Relaxed structures from a DFT study of a free-standing (001) film of 6 cation layers cut from polar orthorhombic (Pca21) Hf0.5Zr0.5O2; polar axis c, Hf and Zr in alternate planes, with 1 × (O added as a peroxide) on each face per 26 Å² cell, faces named by its polarization as cut

They can include metastable forms, forms that only their symmetry keeps from distorting, and reference structures, such as a clean host or a free molecule. Many lattices were held, and may come from another functional. Learned potentials proposed many of the starting structures, and made any amorphous part.

A film (6 Hf, 26 O and 6 Zr atoms), relaxed in r2SCAN+rVV10:
38
Lattice="5.0381 0 0 -0.0016 5.2489 0 0 0 29.1" pbc="T T F"
O 2.647 0.644 7.009
O 1.588 1.703 6.985
O 4.748 3.882 7.302
Zr 3.396 2.523 7.936
Hf 0.956 5.211 8.233
O 4.654 1.37 8.997
O 2.403 3.9 9.098
O 2.158 1.29 9.56
O 0.026 4.226 9.897
Hf 3.61 0.243 10.581
Zr 1.269 2.83 10.785
O 0.04 1.163 11.732
O 2.62 4.154 11.792
O 2.534 1.564 11.999
O 0.25 3.715 12.435
Hf 1.373 0.073 13.194
Zr 3.931 2.415 13.239
O 3.19 0.565 14.155
O 0.566 1.714 14.288
O 3.085 3.343 14.814
O 0.67 4.491 14.944
Zr 1.412 2.641 15.864
Hf 3.892 4.985 15.905
O 2.771 1.342 16.665
O 0.016 3.498 17.102
O 0.104 0.908 17.306
O 2.56 3.895 17.369
Zr 3.791 2.23 18.315
Hf 1.093 4.819 18.518
O 2.549 0.836 19.203
O 4.679 3.774 19.539
O 4.926 1.165 20.001
O 2.137 3.694 20.103
Hf 3.478 5.102 20.868
Zr 0.879 2.543 21.165
O 2.233 1.183 21.797
O 4.109 3.362 22.115
O 0.131 4.422 22.091

A film (6 Hf, 26 O and 6 Zr atoms), relaxed in r2SCAN+rVV10:
38
Lattice="5.0381 0 0 -0.0016 5.2489 0 0 0 29.4" pbc="T T F"
O 2.026 0.442 7.01
O 0.969 1.503 6.993
O 4.246 3.618 7.461
Zr 2.774 2.304 7.95
Hf 0.413 5.011 8.287
O 3.971 1.019 8.826
O 1.961 3.794 9.184
O 1.575 1.231 9.613
O 4.705 4.227 10.156
Hf 3.045 0.127 10.575
Zr 0.835 2.742 10.915
O 4.245 1.563 11.347
O 2.392 3.86 11.893
O 1.923 1.142 12.217
O 0.088 3.447 12.827
Zr 3.46 2.282 13.194
Hf 1.264 4.912 13.583
O 4.643 0.807 13.945
O 2.8 3.802 14.554
O 2.322 1.219 14.846
O 0.479 4.214 15.455
Hf 3.858 0.109 15.817
Zr 1.662 2.74 16.206
O 5.035 1.573 16.574
O 3.199 3.879 17.184
O 2.731 1.161 17.508
O 0.878 3.458 18.053
Zr 4.288 2.278 18.486
Hf 2.078 4.894 18.826
O 0.418 0.793 19.246
O 3.547 3.788 19.787
O 3.161 1.223 20.217
O 1.15 3.999 20.574
Hf 4.708 0.006 21.114
Zr 2.346 2.712 21.45
O 0.876 1.398 21.941
O 4.152 3.513 22.407
O 3.095 4.575 22.39
